Relaxed structures: I4/m Ti5Se4(100) on Fm-3m Cu(110)

1 cell of Ti5Se4(100) on 4 of Cu(110), with [001] along [001]; the film is strained by +4.5% and +2.4% in the plane and −3.3% along its normal. The learned potential PET-MAD placed the film on the substrate, for up to three pairs of terminations. DFT then relaxed up to 6 Å on each side of the interface, with the rest of the substrate held and the rest of the film rigid, and the same atoms of each slab alone.

The interface (40 Cu, 12 Se and 15 Ti atoms), relaxed in r2SCAN+rVV10:
67
Lattice="0 3.5694 0 -10.0957 0 0 0 0 40.32" pbc="T T F"
Cu -8.83 1.783 6.669
Cu -6.306 1.783 6.669
Cu -3.782 1.783 6.669
Cu -1.258 1.783 6.669
Cu -10.092 3.568 7.804
Cu -7.568 3.568 7.804
Cu -5.044 3.568 7.804
Cu -2.52 3.568 7.804
Cu -8.829 1.785 9.101
Cu -6.305 1.785 9.101
Cu -3.781 1.785 9.101
Cu -1.257 1.785 9.101
Cu -10.094 0 10.336
Cu -7.57 0 10.336
Cu -5.046 0 10.336
Cu -2.523 0 10.336
Cu -8.834 1.785 11.575
Cu -6.31 1.785 11.575
Cu -3.786 1.785 11.575
Cu -1.262 1.785 11.575
Cu -5.056 0.002 12.803
Cu -2.517 0.002 12.833
Cu -10.091 0.003 12.854
Cu -7.58 0.003 12.852
Cu -3.781 1.788 14.044
Cu -8.836 1.79 14.132
Cu -6.33 1.789 14.088
Cu -1.253 1.789 14.101
Cu -5.058 0.006 15.24
Cu -2.517 0.007 15.333
Cu -10.082 0.007 15.38
Cu -7.592 0.009 15.393
Cu -3.784 1.795 16.541
Cu -6.391 1.798 16.644
Cu -1.218 1.791 16.649
Cu -8.828 1.794 16.738
Cu -5.167 0.013 17.587
Cu -2.392 0.004 17.775
Cu -10.061 0.007 17.875
Cu -7.575 0.014 17.999
Se -3.95 0.068 19.48
Ti -5.869 1.839 19.696
Ti -2.727 1.855 20.752
Se -7.192 0.061 21.076
Ti -4.639 0.068 21.872
Se -1.943 0.072 22.43
Ti -6.543 1.855 22.982
Ti -3.413 1.858 23.67
Se -9.021 1.859 23.871
Se -5.237 0.073 24.429
Ti -0.706 0.072 24.669
Ti -7.716 0.077 25.241
Se -2.166 1.855 25.909
Ti -9.627 1.857 26.473
Se -6.993 1.864 27.039
Ti -1.451 0.076 27.708
Ti -8.404 0.076 28.306
Se -3.971 0.072 28.503
Se -0.137 1.861 29.076
Ti -5.822 1.858 29.303
Ti -2.642 1.857 29.903
Se -7.265 0.072 30.601
Ti -4.582 0.07 31.077
Se -1.975 0.071 31.742
Ti -6.274 1.857 32.209
Ti -3.518 1.859 32.814
Se -5.151 0.072 33.732

The strained slab of I4/m Ti5Se4(100) alone (12 Se and 15 Ti atoms), relaxed in r2SCAN+rVV10:
27
Lattice="0 3.5694 0 -10.0957 0 0 0 0 28" pbc="T T F"
Se -4.013 0.108 6.737
Ti -5.656 1.893 7.635
Ti -2.902 1.892 8.264
Se -7.197 0.108 8.714
Ti -4.591 0.107 9.371
Se -1.912 0.107 9.867
Ti -6.579 1.892 10.557
Ti -3.356 1.892 11.152
Se -9.048 1.892 11.406
Se -5.225 0.108 11.931
Ti -0.748 0.104 12.169
Ti -7.729 0.109 12.767
Se -2.179 1.887 13.435
Ti -9.64 1.889 13.998
Se -7.006 1.896 14.564
Ti -1.463 0.108 15.234
Ti -8.417 0.108 15.831
Se -3.984 0.104 16.029
Se -0.15 1.893 16.601
Ti -5.835 1.89 16.828
Ti -2.655 1.889 17.429
Se -7.278 0.104 18.127
Ti -4.594 0.102 18.602
Se -1.988 0.103 19.268
Ti -6.286 1.889 19.734
Ti -3.531 1.891 20.34
Se -5.164 0.104 21.258
